Relaxed structures from a DFT study of these cases:
- the reaction Zr* + 4 F* + CO(g) → Zr vacancy + ZrF4(CO)(g) at a top Zr atom (originally bonded to 6 F) on β-ZrF4(100)
- the etch reaction ZrF4(s) + CO(g) → ZrF4(CO)(g) of bulk ZrF4 (C2/c)
- the reaction Zr* + 4 F* → Zr vacancy + ZrF4(g) at a top Zr atom (originally bonded to 6 F) on β-ZrF4(100)
- the reaction Zr(CO)* + 4 F* → Zr vacancy + ZrF4(CO)(g) at a top Zr atom (originally bonded to 6 F) on β-ZrF4(100)
- the reaction Zr* + CO(g) → Zr(CO)* at a top Zr atom (originally bonded to 6 F) on β-ZrF4(100)
- a top Zr atom (originally bonded to 6 F) carrying 1 CO on β-ZrF4(100)

They can include metastable forms and reference structures, such as a clean host or a free molecule. Learned potentials proposed many of the starting structures, and made any amorphous part.

A slab (124 F and 31 Zr atoms), relaxed in r2SCAN+rVV10 with the first 54 atoms held:
155
Lattice="12.5928 0 0 3.1541 12.1914 0 0 0 32.5" pbc="T T F"
F 8.293 0.229 6.013
F 3.203 1.425 6
F 3.574 6.325 6.014
F 11.076 7.521 6
F 10.513 4.226 6.604
F 6.764 6.041 6.618
F 5.794 10.322 6.604
F 14.638 12.137 6.618
F 1.495 4.386 6.896
F 9.369 10.482 6.896
F 5.878 0.895 7.079
F 13.751 6.991 7.079
F 4.005 3.724 7.285
F 11.879 9.819 7.285
Zr 4.113 1.719 7.613
Zr 2.83 5.574 7.57
Zr 11.987 7.815 7.613
Zr 10.704 11.67 7.57
F 10.845 2.102 8.087
F 6.126 8.197 8.088
F 8.74 5.354 8.188
F 4.021 11.45 8.188
F 11.486 5.972 8.32
F 6.767 12.068 8.32
F 4.787 5.819 8.4
F 12.66 11.915 8.4
Zr 11.532 0.152 8.48
Zr 10.416 4.125 8.471
Zr 6.812 6.248 8.48
Zr 5.697 10.221 8.471
F 7.436 0.999 9.049
F 2.662 2.151 9
F 2.717 7.094 9.049
F 10.536 8.247 9.001
F 0.376 1.393 9.327
F 5.309 2.244 9.284
F 8.855 3.015 9.265
F 12.305 3.808 9.312
F 6.688 4.335 9.289
F 8.249 7.488 9.327
F 13.182 8.34 9.285
F 4.135 9.111 9.265
F 7.586 9.904 9.312
F 14.561 10.431 9.289
F 2.225 4.56 9.396
F 10.1 10.656 9.396
F 10.72 0.757 10.428
Zr 7.088 2.545 10.386
Zr 1.327 2.974 10.4
F 10.132 5.055 10.414
F 6.001 6.853 10.428
Zr 2.369 8.641 10.386
Zr 9.201 9.069 10.4
F 5.413 11.15 10.414
F 8.071 4.092 11.309
F 6.187 0.937 11.414
F 3.153 3.306 11.395
F 14.05 7.076 11.432
F 1.821 1.19 11.451
F 8.654 1.664 11.528
F 12.248 2.456 11.539
F 9.72 7.333 11.489
F 3.912 7.719 11.527
F 7.533 8.596 11.534
F 11.002 9.494 11.486
F 3.322 10.127 11.482
F 13.353 4.611 11.559
F 13.507 9.602 11.567
F 8.761 10.732 11.573
F 5.694 3.45 11.665
F 7.525 6.226 12.217
Zr 9.369 5.377 12.33
Zr 5.888 7.542 12.344
Zr 4.686 11.486 12.35
F 12.22 0.078 12.364
Zr 10.622 1.469 12.393
F 5.557 9.565 12.423
F 10.295 3.511 12.468
F 5.153 5.685 12.842
F 11.381 5.741 12.764
F 6.716 11.741 12.758
F 12.98 11.78 12.841
F 2.71 5.248 12.882
F 4.511 1.749 13.205
Zr 4.236 3.81 13.167
Zr 13.396 5.971 13.172
F 12.508 7.908 13.177
Zr 12.163 9.899 13.155
Zr 8.717 12.13 13.172
F 10.604 11.32 13.29
F 8.198 4.234 13.695
F 6.918 1.505 13.779
F 2.479 2.903 13.817
F 1.568 0.587 13.955
F 11.911 1.87 14.043
F 2.219 7.316 13.99
F 7.119 7.836 14.008
F 10.458 8.893 13.954
F 8.364 10.15 13.999
F 9.393 1.816 14.069
F 9.316 6.605 14.057
F 4.644 7.916 14.08
F 14.13 9.743 14.088
F 3.924 10.414 14.081
F 13.088 4.219 14.178
F 5.887 3.611 14.377
F 3.771 4.695 15.02
Zr 7.852 2.809 15.135
Zr 8.802 8.389 15.098
Zr 3.108 8.792 15.08
F 5.204 0.168 15.199
Zr 1.041 2.236 15.197
F 12.798 6.464 15.156
F 12.056 10.405 15.217
F 9.823 3.911 15.417
F 8.075 0.548 15.736
F 3.04 1.59 15.859
F 7.115 9.265 16.033
F 7.501 4.497 16.24
F 3.487 7.093 16.238
F 10.602 7.605 16.154
F 9.564 9.881 16.34
F 0.662 0.79 16.376
F 6.3 2.199 16.447
F 12.039 2.976 16.383
F 14.035 8.592 16.378
F 1.828 3.748 16.465
F 8.157 7.039 16.512
F 4.322 9.561 16.521
F 5.327 5.554 16.89
Zr 11.093 11.181 16.926
F 8.863 2.449 17.035
Zr 3.318 5.133 17.038
Zr 4.612 1.208 17.077
Zr 12.429 7.356 17.066
F 6.621 11.618 17.162
F 11.547 5.446 17.262
F 4.16 3.237 17.369
Zr 10.437 3.738 17.371
F 14.095 6.118 17.38
F 11.867 9.351 17.534
F 9.409 12.08 17.638
Zr 6.131 9.723 17.848
F 5.944 7.697 17.946
Zr 7.105 5.813 17.97
F 9.114 5.058 18.144
F 12.197 11.873 18.275
F 7.778 9.666 18.774
F 4.324 1.163 18.928
F 10.938 2.795 18.921
F 6.558 4.233 18.857
F 3.587 5.409 18.883
F 12.31 7.262 18.937
F 4.884 10.257 19.159
F 7.664 6.708 19.54

A molecule (1 C, 4 F, 1 O and 1 Zr atoms), relaxed in r2SCAN+rVV10:
7
pbc="F F F"
Zr -0.095 0.592 -0.608
F 0.706 -0.879 -1.527
F -1.88 0.275 -0.006
F 1.038 1.438 0.676
F -0.303 1.908 -1.96
C 0.204 -1.279 1.314
O 0.331 -2.056 2.111

A slab (124 F and 31 Zr atoms), relaxed in r2SCAN+rVV10 with the first 54 atoms held:
155
Lattice="12.5928 0 0 3.1541 12.1914 0 0 0 32.5" pbc="T T F"
F 8.293 0.229 6.013
F 3.203 1.425 6
F 3.574 6.325 6.014
F 11.076 7.521 6
F 10.513 4.226 6.604
F 6.764 6.041 6.618
F 5.794 10.322 6.604
F 14.638 12.137 6.618
F 1.495 4.386 6.896
F 9.369 10.482 6.896
F 5.878 0.895 7.079
F 13.751 6.991 7.079
F 4.005 3.724 7.285
F 11.879 9.819 7.285
Zr 4.113 1.719 7.613
Zr 2.83 5.574 7.57
Zr 11.987 7.815 7.613
Zr 10.704 11.67 7.57
F 10.845 2.102 8.087
F 6.126 8.197 8.088
F 8.74 5.354 8.188
F 4.021 11.45 8.188
F 11.486 5.972 8.32
F 6.767 12.068 8.32
F 4.787 5.819 8.4
F 12.66 11.915 8.4
Zr 11.532 0.152 8.48
Zr 10.416 4.125 8.471
Zr 6.812 6.248 8.48
Zr 5.697 10.221 8.471
F 7.436 0.999 9.049
F 2.662 2.151 9
F 2.717 7.094 9.049
F 10.536 8.247 9.001
F 0.376 1.393 9.327
F 5.309 2.244 9.284
F 8.855 3.015 9.265
F 12.305 3.808 9.312
F 6.688 4.335 9.289
F 8.249 7.488 9.327
F 13.182 8.34 9.285
F 4.135 9.111 9.265
F 7.586 9.904 9.312
F 14.561 10.431 9.289
F 2.225 4.56 9.396
F 10.1 10.656 9.396
F 10.72 0.757 10.428
Zr 7.088 2.545 10.386
Zr 1.327 2.974 10.4
F 10.132 5.055 10.414
F 6.001 6.853 10.428
Zr 2.369 8.641 10.386
Zr 9.201 9.069 10.4
F 5.413 11.15 10.414
F 1.837 1.178 11.425
F 14.086 7.043 11.447
F 6.224 0.981 11.475
F 8.645 1.637 11.477
F 3.071 3.325 11.534
F 5.597 3.508 11.541
F 8.025 4.042 11.461
F 13.386 4.642 11.538
F 9.701 7.3 11.457
F 3.918 7.746 11.532
F 7.546 8.571 11.542
F 10.983 9.419 11.451
F 13.498 9.551 11.55
F 3.307 10.148 11.487
F 8.672 10.755 11.523
F 12.296 2.45 11.562
F 7.485 6.186 12.32
Zr 4.673 11.495 12.341
F 12.227 0.095 12.393
Zr 10.612 1.461 12.366
F 10.301 3.482 12.369
Zr 9.378 5.4 12.359
Zr 5.902 7.567 12.37
F 5.563 9.59 12.395
F 12.988 11.763 12.729
F 5.096 5.717 12.818
F 11.395 5.683 12.783
F 6.673 11.787 12.754
F 10.587 11.311 13.016
F 2.694 5.156 13.149
Zr 12.127 9.907 13.14
F 4.622 1.778 13.156
Zr 4.324 3.816 13.184
Zr 13.396 5.968 13.154
F 12.502 7.888 13.193
Zr 8.682 12.077 13.166
F 1.545 0.698 13.931
F 9.273 1.75 13.946
F 6.235 3.569 14.043
F 13.132 4.02 14.047
F 8.629 4.294 13.978
F 9.344 6.711 13.983
F 2.211 7.333 13.95
F 7.106 7.962 14.019
F 10.491 8.955 13.995
F 14.132 9.786 14.027
F 8.397 10.233 14.027
F 11.81 1.903 14.072
F 4.622 7.973 14.087
F 3.976 10.448 14.112
F 6.853 1.134 14.172
F 2.756 2.838 14.16
Zr 3.028 8.833 15.046
F 12.025 10.7 15.042
Zr 7.885 2.728 15.147
F 4.23 4.674 15.125
F 12.784 6.268 15.098
F 4.67 0.214 15.174
Zr 0.993 2.291 15.164
Zr 8.792 8.444 15.226
F 0.153 0.59 16.078
F 9.687 3.183 16.072
F 13.882 8.406 16.149
F 10.506 7.56 16.214
F 8.347 0.977 16.26
F 2.595 1.389 16.304
F 6.158 2.309 16.305
F 1.955 3.906 16.281
F 7.482 4.333 16.333
F 3.563 7.214 16.273
F 7.425 9.282 16.268
F 9.825 10.019 16.256
F 8.07 6.85 16.371
F 12.257 2.999 16.547
F 3.24 10.093 16.647
Zr 4.558 1.23 16.972
Zr 3.393 5.208 17.031
Zr 12.358 7.218 17.042
Zr 11.299 11.241 17.029
F 13.397 11.559 17.01
F 11.507 5.335 17.143
F 5.416 5.79 17.218
F 6.22 0.007 17.321
F 4.142 3.21 17.389
F 14.152 6.14 17.352
F 11.96 9.285 17.404
Zr 15.315 11.793 17.889
Zr 10.72 3.487 17.965
Zr 7.342 5.652 17.998
F 9.291 5.082 18.26
F 11.505 1.451 18.382
F 4.524 12.008 18.432
F 9.177 2.543 18.575
F 4.072 0.663 18.678
F 3.463 5.229 18.9
F 12.236 7.176 18.908
F 11.423 11.466 18.882
F 6.688 4.258 19.097
F 7.319 7.185 19.098
F 14.727 10.658 19.275
F 11.678 3.94 19.52

A slab (124 F and 31 Zr atoms), relaxed in r2SCAN+rVV10 with the first 54 atoms held:
155
Lattice="12.5928 0 0 3.1541 12.1914 0 0 0 32.5" pbc="T T F"
F 8.293 0.229 6.013
F 3.203 1.425 6
F 3.574 6.325 6.014
F 11.076 7.521 6
F 10.513 4.226 6.604
F 6.764 6.041 6.618
F 5.794 10.322 6.604
F 14.638 12.137 6.618
F 1.495 4.386 6.896
F 9.369 10.482 6.896
F 5.878 0.895 7.079
F 13.751 6.991 7.079
F 4.005 3.724 7.285
F 11.879 9.819 7.285
Zr 4.113 1.719 7.613
Zr 2.83 5.574 7.57
Zr 11.987 7.815 7.613
Zr 10.704 11.67 7.57
F 10.845 2.102 8.087
F 6.126 8.197 8.088
F 8.74 5.354 8.188
F 4.021 11.45 8.188
F 11.486 5.972 8.32
F 6.767 12.068 8.32
F 4.787 5.819 8.4
F 12.66 11.915 8.4
Zr 11.532 0.152 8.48
Zr 10.416 4.125 8.471
Zr 6.812 6.248 8.48
Zr 5.697 10.221 8.471
F 7.436 0.999 9.049
F 2.662 2.151 9
F 2.717 7.094 9.049
F 10.536 8.247 9.001
F 0.376 1.393 9.327
F 5.309 2.244 9.284
F 8.855 3.015 9.265
F 12.305 3.808 9.312
F 6.688 4.335 9.289
F 8.249 7.488 9.327
F 13.182 8.34 9.285
F 4.135 9.111 9.265
F 7.586 9.904 9.312
F 14.561 10.431 9.289
F 2.225 4.56 9.396
F 10.1 10.656 9.396
F 10.72 0.757 10.428
Zr 7.088 2.545 10.386
Zr 1.327 2.974 10.4
F 10.132 5.055 10.414
F 6.001 6.853 10.428
Zr 2.369 8.641 10.386
Zr 9.201 9.069 10.4
F 5.413 11.15 10.414
F 1.839 1.186 11.448
F 3.135 3.337 11.42
F 14.105 7.047 11.422
F 9.712 7.304 11.43
F 6.184 0.977 11.478
F 8.637 1.63 11.488
F 12.278 2.453 11.55
F 8.033 4.041 11.46
F 3.925 7.745 11.523
F 7.537 8.579 11.529
F 10.958 9.45 11.53
F 3.318 10.141 11.474
F 8.698 10.757 11.532
F 5.627 3.458 11.58
F 13.39 4.62 11.568
F 13.515 9.604 11.569
Zr 9.385 5.398 12.329
F 7.511 6.198 12.301
F 12.215 0.089 12.363
Zr 10.613 1.474 12.374
F 10.294 3.495 12.376
Zr 5.894 7.552 12.358
F 5.558 9.585 12.438
Zr 4.669 11.487 12.351
F 11.383 5.693 12.749
F 5.117 5.689 12.805
F 6.696 11.766 12.795
F 12.987 11.785 12.787
F 2.712 5.234 13.049
F 12.475 7.898 13.034
Zr 4.256 3.802 13.156
Zr 13.384 5.991 13.16
Zr 12.182 9.92 13.174
F 10.588 11.278 13.156
Zr 8.699 12.08 13.183
F 4.582 1.775 13.304
F 2.48 2.886 13.806
F 9.42 6.817 13.92
F 1.515 0.581 13.956
F 6.927 1.278 13.981
F 9.31 1.83 13.98
F 11.853 1.904 14.048
F 8.618 4.387 14.005
F 2.172 7.344 13.993
F 7.101 7.936 13.996
F 8.446 10.073 13.952
F 6.205 3.672 14.085
F 4.622 7.898 14.062
F 3.856 10.387 14.084
F 13.075 4.246 14.186
F 10.687 8.98 14.242
F 14.041 9.713 14.181
Zr 7.808 2.789 15.123
F 4.054 4.47 15.096
F 12.653 6.548 15.079
Zr 3.109 8.759 15.118
F 5.07 0.04 15.197
Zr 1.005 2.264 15.176
Zr 8.828 8.385 15.152
F 12.084 10.901 15.154
F 2.962 1.558 15.857
F 9.567 3.22 16.1
F 7.961 6.785 16.115
F 8.273 0.973 16.241
F 3.549 6.977 16.172
F 7.235 9.2 16.21
F 6.091 2.203 16.257
F 10.397 7.584 16.314
F 9.601 10.002 16.327
F 0.564 0.836 16.36
F 12.105 3.103 16.417
F 1.901 3.756 16.378
F 14.113 8.506 16.42
F 7.401 4.282 16.492
F 4.393 9.456 16.524
Zr 11.112 11.263 16.938
Zr 4.514 1.138 17.063
Zr 3.353 5.087 17.082
Zr 12.369 7.297 17.051
F 6.494 11.559 17.134
F 5.36 5.513 17.163
F 11.38 5.505 17.237
F 14.051 6.058 17.241
F 11.922 9.357 17.22
F 4.115 3.162 17.486
F 9.381 12.158 17.583
Zr 10.75 3.549 17.878
Zr 7.334 5.838 17.971
Zr 6.127 9.7 17.965
F 6.128 7.67 18.135
F 10.178 1.802 18.34
F 9.054 4.568 18.393
F 8.591 7.111 18.639
F 11.937 11.555 18.582
F 4.23 1.032 18.917
F 3.342 5.317 18.938
F 12.394 7.361 18.92
F 7.674 9.917 19.012
F 4.741 10.135 19.165
F 11.966 3.773 19.305
F 6.614 5.102 19.547

A slab (124 F and 31 Zr atoms), relaxed in r2SCAN+rVV10 with the first 54 atoms held:
155
Lattice="12.5928 0 0 3.1541 12.1914 0 0 0 32.5" pbc="T T F"
F 8.293 0.229 6.013
F 3.203 1.425 6
F 3.574 6.325 6.014
F 11.076 7.521 6
F 10.513 4.226 6.604
F 6.764 6.041 6.618
F 5.794 10.322 6.604
F 14.638 12.137 6.618
F 1.495 4.386 6.896
F 9.369 10.482 6.896
F 5.878 0.895 7.079
F 13.751 6.991 7.079
F 4.005 3.724 7.285
F 11.879 9.819 7.285
Zr 4.113 1.719 7.613
Zr 2.83 5.574 7.57
Zr 11.987 7.815 7.613
Zr 10.704 11.67 7.57
F 10.845 2.102 8.087
F 6.126 8.197 8.088
F 8.74 5.354 8.188
F 4.021 11.45 8.188
F 11.486 5.972 8.32
F 6.767 12.068 8.32
F 4.787 5.819 8.4
F 12.66 11.915 8.4
Zr 11.532 0.152 8.48
Zr 10.416 4.125 8.471
Zr 6.812 6.248 8.48
Zr 5.697 10.221 8.471
F 7.436 0.999 9.049
F 2.662 2.151 9
F 2.717 7.094 9.049
F 10.536 8.247 9.001
F 0.376 1.393 9.327
F 5.309 2.244 9.284
F 8.855 3.015 9.265
F 12.305 3.808 9.312
F 6.688 4.335 9.289
F 8.249 7.488 9.327
F 13.182 8.34 9.285
F 4.135 9.111 9.265
F 7.586 9.904 9.312
F 14.561 10.431 9.289
F 2.225 4.56 9.396
F 10.1 10.656 9.396
F 10.72 0.757 10.428
Zr 7.088 2.545 10.386
Zr 1.327 2.974 10.4
F 10.132 5.055 10.414
F 6.001 6.853 10.428
Zr 2.369 8.641 10.386
Zr 9.201 9.069 10.4
F 5.413 11.15 10.414
F 14.023 7.021 11.365
F 11.016 9.422 11.42
F 6.232 0.978 11.464
F 1.837 1.199 11.483
F 8.658 1.629 11.468
F 3.091 3.377 11.474
F 5.618 3.535 11.511
F 8.045 4.027 11.464
F 13.396 4.628 11.548
F 9.686 7.298 11.473
F 3.911 7.739 11.513
F 7.532 8.562 11.523
F 3.318 10.159 11.459
F 12.292 2.447 11.583
F 13.542 9.532 11.616
F 8.652 10.723 11.56
F 7.483 6.167 12.324
Zr 4.656 11.487 12.346
F 12.215 0.103 12.375
Zr 10.586 1.457 12.372
F 10.32 3.482 12.398
Zr 9.378 5.374 12.366
Zr 5.909 7.562 12.363
F 5.558 9.587 12.398
F 5.083 5.713 12.816
F 11.401 5.711 12.785
F 6.638 11.788 12.765
F 12.997 11.756 12.763
F 10.579 11.323 12.976
F 4.604 1.798 13.063
Zr 4.327 3.81 13.147
Zr 13.417 6.024 13.105
F 2.677 5.177 13.201
F 12.463 7.899 13.229
Zr 12.116 9.924 13.157
Zr 8.661 12.086 13.181
F 2.272 7.5 13.685
F 10.379 8.936 13.838
F 9.225 1.746 13.94
F 2.62 2.804 13.935
F 6.257 3.565 14
F 12.998 4.075 14.023
F 8.626 4.285 13.997
F 9.346 6.671 14
F 7.182 7.97 13.989
F 1.423 0.616 14.063
F 11.776 1.837 14.132
F 4.7 7.941 14.071
F 8.406 10.28 14.149
F 3.885 10.414 14.059
F 6.827 1.127 14.162
F 14.04 9.795 14.204
F 4.565 0.322 15.039
Zr 3.071 8.767 15.043
Zr 0.982 2.393 15.052
F 4.168 4.397 15.102
F 13.114 6.356 15.099
F 11.828 10.62 15.055
Zr 7.815 2.703 15.19
Zr 8.885 8.39 15.161
F 10.723 7.504 15.944
F 9.71 3.116 16.032
F 3.458 6.887 15.974
F 1.797 3.988 16.167
F 7.238 9.182 16.186
F 8.205 1.016 16.335
F 2.377 1.489 16.277
F 5.973 2.302 16.259
F 7.525 4.28 16.431
F 8.254 6.891 16.435
F 14.121 8.45 16.361
F 9.739 9.776 16.39
F 4.361 9.393 16.481
F 12.276 2.479 16.635
F 11.61 5.241 16.815
Zr 4.427 1.116 17.011
Zr 3.383 5.098 17.043
F 5.403 5.494 17.024
Zr 12.441 7.185 17.025
Zr 11.269 11.187 17.133
F 6.435 11.511 17.15
F 13.14 11.533 17.19
F 9.241 12.098 17.154
F 3.913 3.126 17.419
F 11.978 9.166 17.413
F 14.164 6.113 17.514
Zr 10.79 3.54 17.815
Zr 6.117 9.632 17.933
Zr 7.291 5.758 18.029
F 6.075 7.595 18.047
F 9.276 4.841 18.193
F 9.897 2.057 18.575
F 11.924 6.924 18.804
F 4.36 0.984 18.878
F 3.597 5.347 18.89
F 7.658 9.792 18.989
F 11.005 11.213 18.983
F 12.122 3.791 19.13
F 4.717 10.079 19.118
F 6.648 4.389 19.151
F 8.103 6.828 19.357

A slab (124 F and 31 Zr atoms), relaxed in r2SCAN+rVV10 with the first 54 atoms held:
155
Lattice="12.5928 0 0 3.1541 12.1914 0 0 0 32.5" pbc="T T F"
F 8.293 0.229 6.013
F 3.203 1.425 6
F 3.574 6.325 6.014
F 11.076 7.521 6
F 10.513 4.226 6.604
F 6.764 6.041 6.618
F 5.794 10.322 6.604
F 14.638 12.137 6.618
F 1.495 4.386 6.896
F 9.369 10.482 6.896
F 5.878 0.895 7.079
F 13.751 6.991 7.079
F 4.005 3.724 7.285
F 11.879 9.819 7.285
Zr 4.113 1.719 7.613
Zr 2.83 5.574 7.57
Zr 11.987 7.815 7.613
Zr 10.704 11.67 7.57
F 10.845 2.102 8.087
F 6.126 8.197 8.088
F 8.74 5.354 8.188
F 4.021 11.45 8.188
F 11.486 5.972 8.32
F 6.767 12.068 8.32
F 4.787 5.819 8.4
F 12.66 11.915 8.4
Zr 11.532 0.152 8.48
Zr 10.416 4.125 8.471
Zr 6.812 6.248 8.48
Zr 5.697 10.221 8.471
F 7.436 0.999 9.049
F 2.662 2.151 9
F 2.717 7.094 9.049
F 10.536 8.247 9.001
F 0.376 1.393 9.327
F 5.309 2.244 9.284
F 8.855 3.015 9.265
F 12.305 3.808 9.312
F 6.688 4.335 9.289
F 8.249 7.488 9.327
F 13.182 8.34 9.285
F 4.135 9.111 9.265
F 7.586 9.904 9.312
F 14.561 10.431 9.289
F 2.225 4.56 9.396
F 10.1 10.656 9.396
F 10.72 0.757 10.428
Zr 7.088 2.545 10.386
Zr 1.327 2.974 10.4
F 10.132 5.055 10.414
F 6.001 6.853 10.428
Zr 2.369 8.641 10.386
Zr 9.201 9.069 10.4
F 5.413 11.15 10.414
F 1.828 1.185 11.449
F 3.134 3.318 11.429
F 9.715 7.312 11.437
F 3.961 7.74 11.405
F 6.198 0.959 11.482
F 8.638 1.638 11.489
F 12.269 2.458 11.545
F 8.025 4.058 11.453
F 14.156 7.067 11.485
F 7.526 8.593 11.536
F 10.952 9.47 11.539
F 13.492 9.624 11.536
F 3.313 10.136 11.486
F 5.632 3.428 11.591
F 13.397 4.614 11.587
F 8.713 10.752 11.552
Zr 9.385 5.402 12.326
F 7.522 6.226 12.316
F 12.208 0.095 12.368
Zr 10.612 1.475 12.373
F 10.284 3.496 12.379
Zr 5.876 7.549 12.353
Zr 4.662 11.482 12.359
F 5.54 9.582 12.488
F 5.151 5.647 12.749
F 11.383 5.682 12.735
F 6.697 11.763 12.79
F 12.971 11.787 12.791
F 2.726 5.247 13.011
F 12.496 7.887 13.003
Zr 4.25 3.808 13.151
Zr 13.381 5.987 13.198
Zr 12.203 9.901 13.174
Zr 8.7 12.08 13.185
F 4.579 1.772 13.299
F 10.576 11.251 13.255
F 4.356 7.765 13.819
F 1.526 0.6 13.95
F 2.503 2.898 13.864
F 9.407 6.804 13.941
F 6.924 1.294 13.98
F 9.314 1.839 13.979
F 8.589 4.386 13.993
F 7.044 7.944 14.049
F 8.385 10.057 13.976
F 11.86 1.92 14.051
F 6.169 3.67 14.129
F 14.099 9.619 14.083
F 3.806 10.441 14.09
F 13.102 4.252 14.243
F 10.691 8.923 14.205
F 2.075 7.185 14.29
F 12.416 6.538 15.04
Zr 7.814 2.801 15.123
F 4.027 4.563 15.08
F 5.05 0.047 15.198
Zr 1 2.242 15.198
Zr 8.837 8.392 15.152
Zr 3.155 8.766 15.159
F 12.203 10.827 15.173
F 5.261 9.064 15.554
F 2.946 1.489 15.898
F 9.578 3.254 16.088
F 7.929 6.777 16.096
F 9.729 10.102 16.149
F 8.329 0.973 16.205
F 0.547 0.782 16.346
F 6.132 2.171 16.285
F 3.646 7.095 16.332
F 1.916 3.693 16.424
F 10.337 7.631 16.384
F 14.012 8.51 16.354
F 12.104 3.06 16.466
F 7.399 4.277 16.509
F 7.558 9.205 16.608
Zr 11.187 11.282 16.925
F 14.056 6.045 17.04
Zr 12.362 7.318 17
F 3.618 9.755 17.015
Zr 4.54 1.123 17.057
Zr 3.339 5.091 17.055
F 6.513 11.467 17.141
F 5.351 5.487 17.191
F 11.373 5.518 17.234
F 11.886 9.358 17.315
F 4.144 3.148 17.446
Zr 5.694 9.632 17.474
F 9.414 12.127 17.573
Zr 10.729 3.593 17.883
Zr 7.308 5.877 17.958
F 6.004 7.732 18.041
F 10.031 1.905 18.397
F 9.06 4.689 18.374
F 11.961 11.587 18.597
F 8.456 7.228 18.67
F 4.241 0.989 18.905
F 3.244 5.272 18.913
F 12.526 7.288 18.868
F 5.272 10.119 19.24
F 11.948 3.774 19.312
F 6.603 5.147 19.545

A slab (124 F and 31 Zr atoms), relaxed in r2SCAN+rVV10 with the first 54 atoms held:
155
Lattice="12.5928 0 0 3.1541 12.1914 0 0 0 32.5" pbc="T T F"
F 8.293 0.229 6.013
F 3.203 1.425 6
F 3.574 6.325 6.014
F 11.076 7.521 6
F 10.513 4.226 6.604
F 6.764 6.041 6.618
F 5.794 10.322 6.604
F 14.638 12.137 6.618
F 1.495 4.386 6.896
F 9.369 10.482 6.896
F 5.878 0.895 7.079
F 13.751 6.991 7.079
F 4.005 3.724 7.285
F 11.879 9.819 7.285
Zr 4.113 1.719 7.613
Zr 2.83 5.574 7.57
Zr 11.987 7.815 7.613
Zr 10.704 11.67 7.57
F 10.845 2.102 8.087
F 6.126 8.197 8.088
F 8.74 5.354 8.188
F 4.021 11.45 8.188
F 11.486 5.972 8.32
F 6.767 12.068 8.32
F 4.787 5.819 8.4
F 12.66 11.915 8.4
Zr 11.532 0.152 8.48
Zr 10.416 4.125 8.471
Zr 6.812 6.248 8.48
Zr 5.697 10.221 8.471
F 7.436 0.999 9.049
F 2.662 2.151 9
F 2.717 7.094 9.049
F 10.536 8.247 9.001
F 0.376 1.393 9.327
F 5.309 2.244 9.284
F 8.855 3.015 9.265
F 12.305 3.808 9.312
F 6.688 4.335 9.289
F 8.249 7.488 9.327
F 13.182 8.34 9.285
F 4.135 9.111 9.265
F 7.586 9.904 9.312
F 14.561 10.431 9.289
F 2.225 4.56 9.396
F 10.1 10.656 9.396
F 10.72 0.757 10.428
Zr 7.088 2.545 10.386
Zr 1.327 2.974 10.4
F 10.132 5.055 10.414
F 6.001 6.853 10.428
Zr 2.369 8.641 10.386
Zr 9.201 9.069 10.4
F 5.413 11.15 10.414
F 14.093 7.04 11.417
F 9.712 7.279 11.431
F 3.294 10.169 11.45
F 6.238 0.969 11.49
F 1.824 1.195 11.49
F 8.652 1.638 11.473
F 3.105 3.333 11.486
F 5.625 3.485 11.545
F 8.031 4.041 11.467
F 13.413 4.633 11.544
F 3.909 7.745 11.496
F 10.937 9.436 11.52
F 13.474 9.578 11.525
F 8.655 10.767 11.538
F 12.284 2.457 11.583
F 7.576 8.554 11.555
Zr 9.386 5.385 12.34
F 5.58 9.586 12.324
Zr 4.653 11.471 12.347
F 12.206 0.105 12.396
Zr 10.597 1.458 12.367
F 10.29 3.474 12.396
F 7.496 6.185 12.367
Zr 5.877 7.568 12.381
F 11.403 5.659 12.748
F 12.955 11.78 12.734
F 5.092 5.681 12.758
F 6.642 11.781 12.83
F 2.687 5.16 13.145
Zr 13.418 6.03 13.139
F 12.447 7.874 13.063
F 10.572 11.262 13.14
F 4.631 1.781 13.172
Zr 4.322 3.817 13.157
Zr 12.181 9.909 13.17
Zr 8.675 12.062 13.18
F 9.428 6.764 13.922
F 9.254 1.769 13.958
F 2.668 2.806 13.998
F 13.048 4.047 14.02
F 8.635 4.327 14.04
F 2.167 7.366 13.986
F 4.611 7.918 13.998
F 7.116 7.995 14.015
F 14.041 9.728 14.023
F 8.432 10.137 14.036
F 3.947 10.406 13.989
F 1.429 0.634 14.063
F 6.874 1.163 14.12
F 11.78 1.853 14.145
F 6.254 3.6 14.065
F 10.641 8.951 14.191
F 4.744 0.159 15.132
Zr 0.992 2.376 15.058
F 4.164 4.544 15.084
F 12.696 6.303 15.052
Zr 8.839 8.34 15.148
Zr 7.832 2.718 15.162
Zr 3.075 8.898 15.222
F 12.079 10.834 15.168
F 9.687 3.118 16.074
F 7.964 6.696 16.074
F 1.828 3.957 16.169
F 3.502 7.038 16.241
F 13.876 8.291 16.235
F 8.3 0.937 16.297
F 2.418 1.438 16.281
F 6.035 2.171 16.269
F 10.42 7.449 16.254
F 4.817 9.217 16.336
F 9.676 9.916 16.305
F 15.202 10.426 16.27
F 7.402 9.118 16.363
F 7.473 4.171 16.551
F 12.31 2.491 16.66
Zr 4.413 1.115 17.031
Zr 3.366 5.141 17.039
F 11.508 5.216 17.013
Zr 12.335 7.169 17.025
Zr 11.126 11.19 16.97
F 5.404 5.486 17.143
F 6.513 11.492 17.224
F 3.974 3.128 17.31
F 11.888 9.271 17.313
F 14.067 6.051 17.416
F 9.318 12.087 17.411
Zr 10.789 3.424 17.89
Zr 7.387 5.792 17.966
Zr 6.122 9.596 17.998
F 6.182 7.567 18.253
F 10.109 1.74 18.426
F 9.17 4.536 18.373
F 8.671 7.062 18.583
F 11.818 11.515 18.668
F 4.369 1.08 18.9
F 3.443 5.209 18.908
F 12.077 7.111 18.877
F 4.605 10.014 19.04
F 7.587 9.877 19.16
F 12.014 3.707 19.295
F 6.718 4.976 19.524
